Relaxed structures from a DFT study of HfNF adsorbed on Hf/N-terminated HfN(100)

They can include metastable forms and reference structures, such as a clean host or a free molecule. Learned potentials proposed many of the starting structures, and made any amorphous part.

A slab (FHf41N41), relaxed in rev-vdW-DF2 with the first 40 atoms held:
83
Lattice="10.1277 0 0 0 10.1277 0 0 0 25" pbc="T T F"
N 0.01 0 6
Hf 5.074 0 6
N 3.048 1.013 6
Hf 8.112 1.013 6
Hf 1.023 2.026 6
N 6.087 2.026 6
Hf 4.061 3.038 6
N 9.125 3.038 6
N 2.035 4.051 6
Hf 7.099 4.051 6
Hf 0.01 5.064 6
N 5.074 5.064 6
Hf 3.048 6.077 6
N 8.112 6.077 6
N 1.023 7.089 6
Hf 6.087 7.089 6
N 4.061 8.102 6
Hf 9.125 8.102 6
Hf 2.035 9.115 6
N 7.099 9.115 6
Hf 0.01 0 8.265
N 5.074 0 8.265
Hf 3.048 1.013 8.265
N 8.112 1.013 8.265
N 1.023 2.026 8.265
Hf 6.087 2.026 8.265
N 4.061 3.038 8.265
Hf 9.125 3.038 8.265
Hf 2.035 4.051 8.265
N 7.099 4.051 8.265
N 0.01 5.064 8.265
Hf 5.074 5.064 8.265
N 3.048 6.077 8.265
Hf 8.112 6.077 8.265
Hf 1.023 7.089 8.265
N 6.087 7.089 8.265
Hf 4.061 8.102 8.265
N 9.125 8.102 8.265
N 2.035 9.115 8.265
Hf 7.099 9.115 8.265
Hf 8.083 1.006 10.523
Hf 1.046 2.011 10.51
Hf 4.059 3 10.522
Hf 7.082 4.035 10.529
Hf 0.008 5.061 10.508
Hf 3.061 6.093 10.528
N 8.107 6.074 10.544
Hf 6.074 7.118 10.524
Hf 9.114 8.112 10.518
Hf 2.071 9.139 10.518
N 0.012 0 10.555
Hf 5.062 0.007 10.606
N 3.053 1.011 10.588
N 6.079 2.021 10.565
N 9.132 3.033 10.562
N 2.037 4.053 10.56
N 5.072 5.061 10.564
N 1.021 7.097 10.557
N 4.062 8.11 10.564
N 7.092 9.119 10.578
Hf 9.13 3.05 12.701
Hf 2.028 4.083 12.701
Hf 5.075 5.072 12.706
Hf 8.112 6.058 12.694
Hf 0.997 7.083 12.698
Hf -0.001 10.124 12.69
N 8.128 1.025 12.799
N 0.993 2.043 12.806
Hf 6.122 2.102 12.798
N 4.049 3.073 12.762
N 0.006 5.059 12.845
N 6.092 7.077 12.803
Hf 4.018 8.029 12.798
N 9.147 8.091 12.837
N 2.001 9.101 12.759
Hf 7.186 9.064 12.821
N 5.094 10.117 12.847
N 7.099 4.067 12.869
N 3.037 6.065 12.864
Hf 2.97 1.055 13.094
Hf 5.066 0.003 14.951
N 3.349 0.862 14.999
F 7.037 9.146 14.952

A slab (FHf41N41), relaxed in rev-vdW-DF2 with the first 40 atoms held:
83
Lattice="10.1277 0 0 0 10.1277 0 0 0 25" pbc="T T F"
N 0.01 0 6
Hf 5.074 0 6
N 3.048 1.013 6
Hf 8.112 1.013 6
Hf 1.023 2.026 6
N 6.087 2.026 6
Hf 4.061 3.038 6
N 9.125 3.038 6
N 2.035 4.051 6
Hf 7.099 4.051 6
Hf 0.01 5.064 6
N 5.074 5.064 6
Hf 3.048 6.077 6
N 8.112 6.077 6
N 1.023 7.089 6
Hf 6.087 7.089 6
N 4.061 8.102 6
Hf 9.125 8.102 6
Hf 2.035 9.115 6
N 7.099 9.115 6
Hf 0.01 0 8.265
N 5.074 0 8.265
Hf 3.048 1.013 8.265
N 8.112 1.013 8.265
N 1.023 2.026 8.265
Hf 6.087 2.026 8.265
N 4.061 3.038 8.265
Hf 9.125 3.038 8.265
Hf 2.035 4.051 8.265
N 7.099 4.051 8.265
N 0.01 5.064 8.265
Hf 5.074 5.064 8.265
N 3.048 6.077 8.265
Hf 8.112 6.077 8.265
Hf 1.023 7.089 8.265
N 6.087 7.089 8.265
Hf 4.061 8.102 8.265
N 9.125 8.102 8.265
N 2.035 9.115 8.265
Hf 7.099 9.115 8.265
N 0.008 0.006 10.548
Hf 5.073 0.021 10.519
Hf 8.097 1.022 10.522
Hf 1.041 2.038 10.521
Hf 7.06 4.052 10.522
Hf 0.023 5.056 10.525
Hf 3.071 6.043 10.521
Hf 6.073 7.061 10.513
Hf 9.126 8.101 10.515
Hf 2.039 9.119 10.524
N 3.054 1.025 10.583
N 6.085 2.032 10.575
N 9.116 3.038 10.565
Hf 4.073 3.059 10.604
N 2.042 4.052 10.577
N 5.075 5.066 10.574
N 8.112 6.073 10.563
N 1.033 7.085 10.562
N 4.062 8.099 10.561
N 7.095 9.105 10.56
Hf 9.124 3.03 12.708
Hf 8.136 6.081 12.704
Hf 1.019 7.106 12.707
Hf 4.058 8.116 12.701
Hf 7.111 9.106 12.701
Hf 0 10.125 12.701
Hf 3.019 0.97 12.761
N 0.995 2.013 12.805
Hf 6.118 1.973 12.803
N 4.063 3.046 12.825
Hf 1.976 4.047 12.803
N 7.133 4.059 12.763
N 3.032 6.109 12.762
N 6.101 7.113 12.801
N 9.121 8.101 12.849
N 5.088 10.096 12.8
N 8.118 1.01 12.856
N 0 5.064 12.853
N 2.033 9.103 12.858
Hf 5.097 5.108 13.094
N 4.927 4.768 15.008
Hf 4.072 3.055 15.09
F 3.702 2.337 16.863
